Relaxed structures from a DFT study of these cases:
- Mo(CO)6 adsorbed on Si(100)-(2×1), with one Cl on each dimer atom
- the reaction Mo(CO)6 → Mo(CO)5* + CO on Si(100)-(2×1), with one Cl on each dimer atom

They can include metastable forms and reference structures, such as a clean host or a free molecule. Learned potentials proposed many of the starting structures, and made any amorphous part.

A slab (C6Cl8H16MoO6Si56), relaxed in r2SCAN+rVV10 with the first 32 atoms held:
93
Lattice="10.8715 0 0 0 10.8715 0 0 0 32.5" pbc="T T F"
H 0.805 0.805 6.004
H 6.24 0.804 6
H 1.913 1.913 6.004
H 7.35 1.914 6
H 3.523 3.523 6.004
H 8.958 3.522 6
H 4.63 4.63 6.004
H 10.068 4.632 6
H 0.804 6.24 6
H 6.241 6.241 6.004
H 7.348 7.348 6.004
H 1.914 7.35 6
H 3.522 8.958 6
H 8.959 8.959 6.004
H 4.632 10.068 6
H 10.066 10.066 6.004
Si 0 0 6.927
Si 5.436 0 6.927
Si 2.718 2.718 6.927
Si 8.154 2.718 6.927
Si 0 5.436 6.927
Si 5.436 5.436 6.927
Si 2.718 8.154 6.927
Si 8.154 8.154 6.927
Si 4.077 1.359 8.286
Si 9.513 1.359 8.286
Si 1.359 4.077 8.286
Si 6.795 4.077 8.286
Si 4.077 6.795 8.286
Si 9.513 6.795 8.286
Si 1.359 9.513 8.286
Si 6.795 9.513 8.286
Si 8.132 0.022 9.642
Si 5.458 2.696 9.642
Si 10.85 2.74 9.643
Si 8.176 5.414 9.643
Si 2.696 5.458 9.642
Si 0.022 8.132 9.642
Si 5.414 8.176 9.643
Si 2.74 10.85 9.643
Si 1.359 1.358 10.923
Si 4.077 4.077 10.92
Si 6.796 6.795 10.923
Si 9.513 9.513 10.922
Si 6.795 1.359 11.076
Si 9.512 4.077 11.077
Si 1.359 6.795 11.076
Si 4.077 9.513 11.077
Si -0.001 -0.001 12.245
Si 2.719 2.718 12.242
Si 5.435 5.435 12.242
Si 8.155 8.154 12.245
Si 5.437 0.001 12.474
Si 8.153 2.717 12.474
Si -0.001 5.437 12.473
Si 2.717 8.155 12.473
Si 9.578 1.293 13.726
Si 4.012 1.426 13.723
Si 1.423 4.011 13.721
Si 6.728 4.142 13.723
Si 4.143 6.731 13.721
Si 9.447 6.86 13.726
Si 6.862 9.448 13.725
Si 1.294 9.578 13.727
Si 2.216 0.505 14.936
Si 0.505 2.214 14.935
Si 4.932 3.222 14.938
Si 3.221 4.933 14.929
Si 7.648 5.938 14.935
Si 5.94 7.65 14.934
Si 10.37 8.656 14.941
Si 8.658 10.367 14.941
Cl 2.711 0.009 16.869
Cl 0.011 2.716 16.869
Cl 5.42 2.734 16.875
Cl 2.715 5.44 16.865
Cl 8.142 5.443 16.868
Cl 5.439 8.144 16.868
Cl 10.869 8.156 16.879
Cl 8.161 10.864 16.876
O 10.605 5.189 19.03
O 2.986 8.403 19.056
C 0.571 5.511 19.736
O 4.117 4.007 19.816
C 2.649 7.566 19.755
C 3.369 4.757 20.238
Mo 2.034 6.097 21.05
C 0.709 7.425 21.885
O 10.843 8.164 22.345
C 1.396 4.644 22.356
C 3.477 6.686 22.39
O 1.034 3.837 23.078
O 4.278 7.013 23.134

A slab (C6Cl8H16MoO6Si56), relaxed in r2SCAN+rVV10 with the first 32 atoms held:
93
Lattice="10.8715 0 0 0 10.8715 0 0 0 32.5" pbc="T T F"
H 0.805 0.805 6.004
H 6.24 0.804 6
H 1.913 1.913 6.004
H 7.35 1.914 6
H 3.523 3.523 6.004
H 8.958 3.522 6
H 4.63 4.63 6.004
H 10.068 4.632 6
H 0.804 6.24 6
H 6.241 6.241 6.004
H 7.348 7.348 6.004
H 1.914 7.35 6
H 3.522 8.958 6
H 8.959 8.959 6.004
H 4.632 10.068 6
H 10.066 10.066 6.004
Si 0 0 6.927
Si 5.436 0 6.927
Si 2.718 2.718 6.927
Si 8.154 2.718 6.927
Si 0 5.436 6.927
Si 5.436 5.436 6.927
Si 2.718 8.154 6.927
Si 8.154 8.154 6.927
Si 4.077 1.359 8.286
Si 9.513 1.359 8.286
Si 1.359 4.077 8.286
Si 6.795 4.077 8.286
Si 4.077 6.795 8.286
Si 9.513 6.795 8.286
Si 1.359 9.513 8.286
Si 6.795 9.513 8.286
Si 8.136 0.016 9.642
Si 5.452 2.7 9.642
Si 10.85 2.747 9.643
Si 8.183 5.414 9.643
Si 2.689 5.458 9.643
Si 0.022 8.125 9.643
Si 5.42 8.172 9.642
Si 2.736 10.856 9.642
Si 1.359 1.373 10.925
Si 4.063 4.077 10.924
Si 6.809 6.795 10.925
Si 9.513 9.499 10.925
Si 6.802 1.366 11.062
Si 9.529 4.093 11.087
Si 1.343 6.779 11.087
Si 4.07 9.505 11.062
Si 0 0 12.227
Si 5.435 5.436 12.227
Si 2.699 2.738 12.269
Si 8.173 8.135 12.27
Si 5.436 0 12.433
Si 8.166 2.73 12.456
Si 0 5.436 12.535
Si 2.706 8.142 12.456
Si 9.582 1.3 13.701
Si 4.023 1.413 13.686
Si 6.735 4.146 13.7
Si 4.136 6.726 13.701
Si 6.849 9.459 13.687
Si 1.29 9.572 13.7
Si 1.424 4.012 13.815
Si 9.448 6.86 13.815
Si 2.257 0.467 14.906
Si 0.524 2.14 14.947
Si 4.968 3.18 14.907
Si 3.296 4.913 14.947
Si 7.575 5.959 14.946
Si 5.903 7.692 14.907
Si 10.349 8.731 14.946
Si 8.616 10.404 14.907
O 10.869 5.434 16.42
Cl 8.075 0.019 16.83
Cl 5.455 2.637 16.829
Cl 5.417 8.233 16.83
Cl 2.8 10.851 16.828
Cl 0.013 2.326 16.937
Cl 3.107 5.423 16.937
Cl 7.76 5.445 16.935
Cl 10.863 8.545 16.935
C 10.867 5.435 17.567
O 2.256 3.178 19.634
O 8.599 3.178 19.566
C 1.448 3.983 19.621
C 9.408 3.983 19.588
Mo 10.862 5.437 19.607
C 1.442 6.894 19.594
C 9.406 6.892 19.602
O 2.246 7.703 19.575
O 8.601 7.7 19.6
C 10.854 5.439 21.669
O 10.851 5.439 22.81

A slab (C6Cl8H16MoO6Si56), relaxed in r2SCAN+rVV10 with the first 32 atoms held:
93
Lattice="10.8715 0 0 0 10.8715 0 0 0 32.5" pbc="T T F"
H 0.805 0.805 6.004
H 6.24 0.804 6
H 1.913 1.913 6.004
H 7.35 1.914 6
H 3.523 3.523 6.004
H 8.958 3.522 6
H 4.63 4.63 6.004
H 10.068 4.632 6
H 0.804 6.24 6
H 6.241 6.241 6.004
H 7.348 7.348 6.004
H 1.914 7.35 6
H 3.522 8.958 6
H 8.959 8.959 6.004
H 4.632 10.068 6
H 10.066 10.066 6.004
Si 0 0 6.927
Si 5.436 0 6.927
Si 2.718 2.718 6.927
Si 8.154 2.718 6.927
Si 0 5.436 6.927
Si 5.436 5.436 6.927
Si 2.718 8.154 6.927
Si 8.154 8.154 6.927
Si 4.077 1.359 8.286
Si 9.513 1.359 8.286
Si 1.359 4.077 8.286
Si 6.795 4.077 8.286
Si 4.077 6.795 8.286
Si 9.513 6.795 8.286
Si 1.359 9.513 8.286
Si 6.795 9.513 8.286
Si 8.132 0.022 9.642
Si 5.458 2.696 9.643
Si 10.85 2.74 9.642
Si 8.176 5.414 9.643
Si 2.697 5.458 9.642
Si 0.022 8.132 9.643
Si 5.414 8.175 9.642
Si 2.739 10.85 9.643
Si 1.358 1.36 10.923
Si 4.077 4.077 10.922
Si 6.794 6.795 10.921
Si 9.513 9.514 10.922
Si 6.795 1.359 11.077
Si 9.514 4.077 11.077
Si 1.36 6.795 11.077
Si 4.077 9.512 11.077
Si 0 0.001 12.245
Si 2.717 2.72 12.245
Si 5.436 5.435 12.245
Si 8.152 8.155 12.242
Si 5.436 -0.001 12.472
Si 8.155 2.718 12.473
Si 0.002 5.435 12.474
Si 2.718 8.153 12.475
Si 9.578 1.294 13.726
Si 4.011 1.425 13.721
Si 1.426 4.013 13.731
Si 6.73 4.141 13.724
Si 4.142 6.727 13.726
Si 9.448 6.862 13.719
Si 6.861 9.448 13.724
Si 1.293 9.578 13.724
Si 2.216 0.504 14.936
Si 0.505 2.214 14.94
Si 4.937 3.215 14.938
Si 3.228 4.93 14.944
Si 7.656 5.938 14.934
Si 5.943 7.646 14.933
Si 10.366 8.657 14.935
Si 8.657 10.368 14.938
Cl 2.714 0.005 16.869
Cl 0.011 2.707 16.877
Cl 5.439 2.702 16.865
Cl 2.742 5.433 16.884
Cl 8.164 5.444 16.866
Cl 5.445 8.136 16.875
Cl 10.862 8.159 16.867
Cl 8.159 10.848 16.875
O 2.465 8.295 19.039
O 5.731 5.149 19.197
C 3.304 8.029 19.765
O 6.816 9.597 19.768
C 5.397 6.012 19.865
C 6.086 8.851 20.229
Mo 4.776 7.529 21.105
C 3.463 6.232 22.005
C 4.135 9.026 22.357
O 2.727 5.515 22.501
C 6.229 7.005 22.461
O 3.772 9.857 23.051
O 7.034 6.711 23.214

A slab (C6Cl8H16MoO6Si56), relaxed in r2SCAN+rVV10 with the first 32 atoms held:
93
Lattice="10.8715 0 0 0 10.8715 0 0 0 32.5" pbc="T T F"
H 0.805 0.805 6.004
H 6.24 0.804 6
H 1.913 1.913 6.004
H 7.35 1.914 6
H 3.523 3.523 6.004
H 8.958 3.522 6
H 4.63 4.63 6.004
H 10.068 4.632 6
H 0.804 6.24 6
H 6.241 6.241 6.004
H 7.348 7.348 6.004
H 1.914 7.35 6
H 3.522 8.958 6
H 8.959 8.959 6.004
H 4.632 10.068 6
H 10.066 10.066 6.004
Si 0 0 6.927
Si 5.436 0 6.927
Si 2.718 2.718 6.927
Si 8.154 2.718 6.927
Si 0 5.436 6.927
Si 5.436 5.436 6.927
Si 2.718 8.154 6.927
Si 8.154 8.154 6.927
Si 4.077 1.359 8.286
Si 9.513 1.359 8.286
Si 1.359 4.077 8.286
Si 6.795 4.077 8.286
Si 4.077 6.795 8.286
Si 9.513 6.795 8.286
Si 1.359 9.513 8.286
Si 6.795 9.513 8.286
Si 8.138 0.018 9.642
Si 5.454 2.703 9.642
Si 10.854 2.734 9.642
Si 8.169 5.418 9.642
Si 2.696 5.465 9.643
Si 0.029 8.132 9.643
Si 5.407 8.176 9.643
Si 2.74 10.843 9.643
Si 1.359 1.345 10.925
Si 4.077 4.091 10.924
Si 6.781 6.795 10.925
Si 9.527 9.513 10.925
Si 6.787 1.352 11.062
Si 9.52 4.085 11.062
Si 1.375 6.811 11.087
Si 4.061 9.497 11.087
Si 2.718 2.718 12.227
Si 8.154 8.154 12.227
Si 5.417 5.455 12.269
Si 0.019 10.853 12.269
Si 8.154 2.718 12.432
Si 0.012 5.448 12.456
Si 2.718 8.154 12.535
Si 5.424 10.86 12.456
Si 9.566 1.305 13.686
Si 4.008 1.419 13.7
Si 1.428 4.018 13.7
Si 6.741 4.131 13.686
Si 9.454 6.864 13.7
Si 6.854 9.444 13.7
Si 4.142 6.73 13.814
Si 1.294 9.578 13.815
Si 2.195 0.579 14.946
Si 0.461 2.251 14.907
Si 4.974 3.186 14.907
Si 3.241 4.859 14.946
Si 7.687 5.898 14.906
Si 6.014 7.63 14.946
Si 10.294 8.678 14.946
Si 8.621 10.41 14.907
O 2.718 8.159 16.416
Cl 8.134 0.081 16.829
Cl 5.516 2.7 16.83
Cl 10.791 2.737 16.829
Cl 8.174 5.355 16.829
Cl 2.707 0.395 16.936
Cl 2.728 5.048 16.936
Cl 5.828 8.14 16.937
Cl 10.481 8.166 16.936
C 2.719 8.161 17.564
O 0.445 5.919 19.577
O 4.968 5.888 19.628
C 1.259 6.719 19.594
C 4.166 6.699 19.615
Mo 2.721 8.165 19.604
C 1.266 9.621 19.611
C 4.181 9.614 19.584
O 0.458 10.426 19.623
O 4.991 10.418 19.561
C 2.719 8.173 21.665
O 2.716 8.178 22.806

A slab (C6Cl8H16MoO6Si56), relaxed in r2SCAN+rVV10 with the first 32 atoms held:
93
Lattice="10.8715 0 0 0 10.8715 0 0 0 32.5" pbc="T T F"
H 0.805 0.805 6.004
H 6.24 0.804 6
H 1.913 1.913 6.004
H 7.35 1.914 6
H 3.523 3.523 6.004
H 8.958 3.522 6
H 4.63 4.63 6.004
H 10.068 4.632 6
H 0.804 6.24 6
H 6.241 6.241 6.004
H 7.348 7.348 6.004
H 1.914 7.35 6
H 3.522 8.958 6
H 8.959 8.959 6.004
H 4.632 10.068 6
H 10.066 10.066 6.004
Si 0 0 6.927
Si 5.436 0 6.927
Si 2.718 2.718 6.927
Si 8.154 2.718 6.927
Si 0 5.436 6.927
Si 5.436 5.436 6.927
Si 2.718 8.154 6.927
Si 8.154 8.154 6.927
Si 4.077 1.359 8.286
Si 9.513 1.359 8.286
Si 1.359 4.077 8.286
Si 6.795 4.077 8.286
Si 4.077 6.795 8.286
Si 9.513 6.795 8.286
Si 1.359 9.513 8.286
Si 6.795 9.513 8.286
Si 8.133 0.022 9.643
Si 5.458 2.696 9.643
Si 10.851 2.739 9.643
Si 8.176 5.414 9.642
Si 2.697 5.457 9.643
Si 0.022 8.132 9.643
Si 5.414 8.176 9.642
Si 2.74 10.85 9.643
Si 1.36 1.359 10.924
Si 4.077 4.076 10.923
Si 6.795 6.795 10.919
Si 9.514 9.513 10.923
Si 6.795 1.358 11.077
Si 9.514 4.076 11.076
Si 1.36 6.795 11.077
Si 4.077 9.513 11.077
Si 0.002 0 12.246
Si 2.719 2.717 12.247
Si 5.437 5.437 12.241
Si 8.153 8.153 12.241
Si 5.436 -0.001 12.475
Si 8.155 2.718 12.473
Si 0.001 5.435 12.473
Si 2.719 8.154 12.475
Si 9.577 1.292 13.726
Si 4.014 1.424 13.729
Si 1.427 4.013 13.727
Si 6.731 4.145 13.72
Si 4.145 6.728 13.723
Si 9.445 6.859 13.719
Si 6.861 9.445 13.723
Si 1.295 9.577 13.728
Si 2.214 0.504 14.941
Si 0.505 2.213 14.934
Si 4.94 3.222 14.937
Si 3.225 4.932 14.939
Si 7.653 5.937 14.938
Si 5.942 7.648 14.938
Si 10.369 8.651 14.936
Si 8.658 10.364 14.938
Cl 2.694 0.022 16.888
Cl 0.013 2.705 16.877
Cl 5.464 2.721 16.861
Cl 2.724 5.446 16.868
Cl 8.159 5.434 16.868
Cl 5.442 8.148 16.872
Cl 10.87 8.129 16.86
Cl 8.147 10.865 16.868
O 3 2.957 19.147
O 10.612 10.639 19.183
O 9.52 4.177 19.702
C 2.145 2.661 19.843
C 0.058 0.624 19.867
C 10.231 3.445 20.213
Mo 0.641 2.129 21.135
C 1.931 0.816 22.045
C 1.249 3.61 22.424
O 2.654 0.084 22.538
C 10.028 1.59 22.45
O 1.598 4.427 23.141
O 9.207 1.288 23.182

A slab (C6Cl8H16MoO6Si56), relaxed in r2SCAN+rVV10 with the first 32 atoms held:
93
Lattice="10.8715 0 0 0 10.8715 0 0 0 32.5" pbc="T T F"
H 0.805 0.805 6.004
H 6.24 0.804 6
H 1.913 1.913 6.004
H 7.35 1.914 6
H 3.523 3.523 6.004
H 8.958 3.522 6
H 4.63 4.63 6.004
H 10.068 4.632 6
H 0.804 6.24 6
H 6.241 6.241 6.004
H 7.348 7.348 6.004
H 1.914 7.35 6
H 3.522 8.958 6
H 8.959 8.959 6.004
H 4.632 10.068 6
H 10.066 10.066 6.004
Si 0 0 6.927
Si 5.436 0 6.927
Si 2.718 2.718 6.927
Si 8.154 2.718 6.927
Si 0 5.436 6.927
Si 5.436 5.436 6.927
Si 2.718 8.154 6.927
Si 8.154 8.154 6.927
Si 4.077 1.359 8.286
Si 9.513 1.359 8.286
Si 1.359 4.077 8.286
Si 6.795 4.077 8.286
Si 4.077 6.795 8.286
Si 9.513 6.795 8.286
Si 1.359 9.513 8.286
Si 6.795 9.513 8.286
Si 8.132 0.022 9.642
Si 5.458 2.696 9.643
Si 10.85 2.74 9.642
Si 8.176 5.414 9.643
Si 2.696 5.458 9.642
Si 0.022 8.132 9.643
Si 5.415 8.176 9.642
Si 2.74 10.85 9.644
Si 1.358 1.36 10.923
Si 4.076 4.077 10.921
Si 6.795 6.796 10.921
Si 9.513 9.513 10.923
Si 6.795 1.358 11.077
Si 9.514 4.076 11.077
Si 1.36 6.795 11.077
Si 4.079 9.513 11.077
Si 10.87 0.002 12.245
Si 2.718 2.719 12.245
Si 5.435 5.438 12.241
Si 8.155 8.154 12.245
Si 5.437 0 12.475
Si 8.155 2.716 12.474
Si 0.001 5.435 12.474
Si 2.72 8.154 12.473
Si 9.577 1.292 13.731
Si 4.012 1.425 13.724
Si 1.425 4.012 13.727
Si 6.728 4.142 13.717
Si 4.142 6.729 13.725
Si 9.449 6.86 13.724
Si 6.863 9.447 13.728
Si 1.295 9.58 13.72
Si 2.215 0.503 14.935
Si 0.505 2.214 14.94
Si 4.934 3.223 14.934
Si 3.223 4.932 14.94
Si 7.653 5.933 14.934
Si 5.944 7.646 14.935
Si 10.377 8.653 14.937
Si 8.662 10.361 14.945
Cl 2.716 0.007 16.869
Cl 0.013 2.707 16.877
Cl 5.434 2.728 16.865
Cl 2.746 5.429 16.878
Cl 8.15 5.416 16.862
Cl 0.03 8.146 16.86
Cl 5.451 8.145 16.877
Cl 8.158 10.85 16.884
O 5.207 0.262 19.063
O 8.407 7.885 19.096
O 4.011 6.814 19.819
C 7.574 8.228 19.797
C 5.53 10.308 19.784
C 4.767 7.539 20.274
Mo 6.116 8.851 21.103
C 7.461 10.172 21.918
O 8.212 0.038 22.357
C 6.718 7.404 22.432
C 4.686 9.483 22.436
O 7.059 6.601 23.169
O 3.896 9.837 23.18

A slab (C5Cl8H16MoO5Si56), relaxed in r2SCAN+rVV10 with the first 32 atoms held:
91
Lattice="10.8715 0 0 0 10.8715 0 0 0 32.5" pbc="T T F"
H 0.805 0.805 6.004
H 6.24 0.804 6
H 1.913 1.913 6.004
H 7.35 1.914 6
H 3.523 3.523 6.004
H 8.958 3.522 6
H 4.63 4.63 6.004
H 10.068 4.632 6
H 0.804 6.24 6
H 6.241 6.241 6.004
H 1.914 7.35 6
H 7.348 7.348 6.004
H 3.522 8.958 6
H 8.959 8.959 6.004
H 4.632 10.068 6
H 10.066 10.066 6.004
Si 0 0 6.927
Si 5.436 0 6.927
Si 2.718 2.718 6.927
Si 8.154 2.718 6.927
Si 0 5.436 6.927
Si 5.436 5.436 6.927
Si 2.718 8.154 6.927
Si 8.154 8.154 6.927
Si 4.077 1.359 8.286
Si 9.513 1.359 8.286
Si 1.359 4.077 8.286
Si 6.795 4.077 8.286
Si 4.077 6.795 8.286
Si 9.513 6.795 8.286
Si 1.359 9.513 8.286
Si 6.795 9.513 8.286
Si 8.135 0.019 9.643
Si 5.458 2.696 9.642
Si 10.849 2.74 9.64
Si 8.176 5.414 9.645
Si 2.694 5.46 9.641
Si 0.022 8.132 9.644
Si 5.414 8.176 9.64
Si 2.74 10.849 9.645
Si 1.351 1.357 10.92
Si 4.075 4.079 10.916
Si 6.797 6.802 10.92
Si 9.515 9.511 10.928
Si 6.796 1.357 11.074
Si 9.519 4.076 11.078
Si 1.359 6.795 11.081
Si 4.078 9.506 11.078
Si 2.708 2.724 12.232
Si 5.43 5.445 12.233
Si 8.155 8.154 12.252
Si 0 10.87 12.252
Si 8.161 2.711 12.469
Si 0.004 5.434 12.482
Si 2.719 8.15 12.482
Si 5.442 10.864 12.469
Si 9.577 1.289 13.736
Si 3.998 1.415 13.692
Si 1.43 4.008 13.736
Si 6.739 4.156 13.692
Si 4.146 6.724 13.736
Si 9.447 6.855 13.733
Si 6.865 9.448 13.736
Si 1.299 9.579 13.733
Si 2.216 0.512 14.944
Si 0.498 2.217 14.949
Si 4.942 3.212 14.865
Si 7.642 5.938 14.944
Si 5.937 7.656 14.949
Si 10.377 8.648 14.943
Si 3.232 4.922 14.959
Si 8.666 10.36 14.958
Cl 5.693 2.455 16.682
Cl 2.749 0.047 16.877
Cl 10.861 2.713 16.873
Cl 2.767 5.387 16.906
Cl 8.107 5.405 16.877
Cl 0.016 8.138 16.868
Cl 5.441 8.166 16.872
Cl 8.212 10.814 16.913
C 3.327 2.79 19.334
Mo 5.375 2.79 19.314
C 5.369 4.838 19.328
C 5.365 0.744 19.397
O 2.186 2.796 19.422
C 7.421 2.815 19.388
O 5.359 5.979 19.414
O 8.562 2.839 19.466
O 5.347 10.474 19.48
C 5.35 2.825 21.265
O 5.338 2.843 22.415
